Relaxed structures from a DFT study of the gas-phase insertion MoCl4 + SiF2 → Mo(SiClF2)Cl3

They can include metastable forms and fragments. Learned potentials proposed many of the starting structures.

A free molecule (4 Cl, 2 F, 1 Mo and 1 Si atoms, triplet), relaxed in ωB97X-D3(BJ):
8
pbc="F F F"
Mo 0.541 -0.742 1.048
Cl -0.94 -2.386 0.956
Cl 2.497 -1.002 0.039
Cl 0.253 0.881 2.529
F -0.483 -0.353 -2.136
Si -0.462 0.499 -0.795
F -1.97 0.89 -0.481
Cl 0.564 2.213 -1.161

A free molecule (4 Cl, 2 F, 1 Mo and 1 Si atoms, singlet), relaxed in ωB97X-D3(BJ):
8
pbc="F F F"
Mo 0.539 -0.825 0.976
Cl -0.411 -2.663 0.181
Cl 2.63 -0.315 0.455
Cl -0.391 0.21 2.694
F -2.034 0.631 -0.625
Si -0.446 0.661 -0.678
F -0.014 2.173 -0.449
Cl 0.126 0.129 -2.553

The reactants' complex (4 Cl, 2 F, 1 Mo and 1 Si atoms, triplet), relaxed in ωB97X-D3(BJ):
8
pbc="F F F"
Mo -0.438 -0.17 -0.869
Cl 1.652 -0.22 -1.611
Cl -0.933 -1.237 1.103
Cl -1.343 -1.711 -2.22
Cl -1.668 1.589 -1.441
F 0.41 1.279 0.693
Si 0.497 0.676 2.274
F 1.824 -0.206 2.072
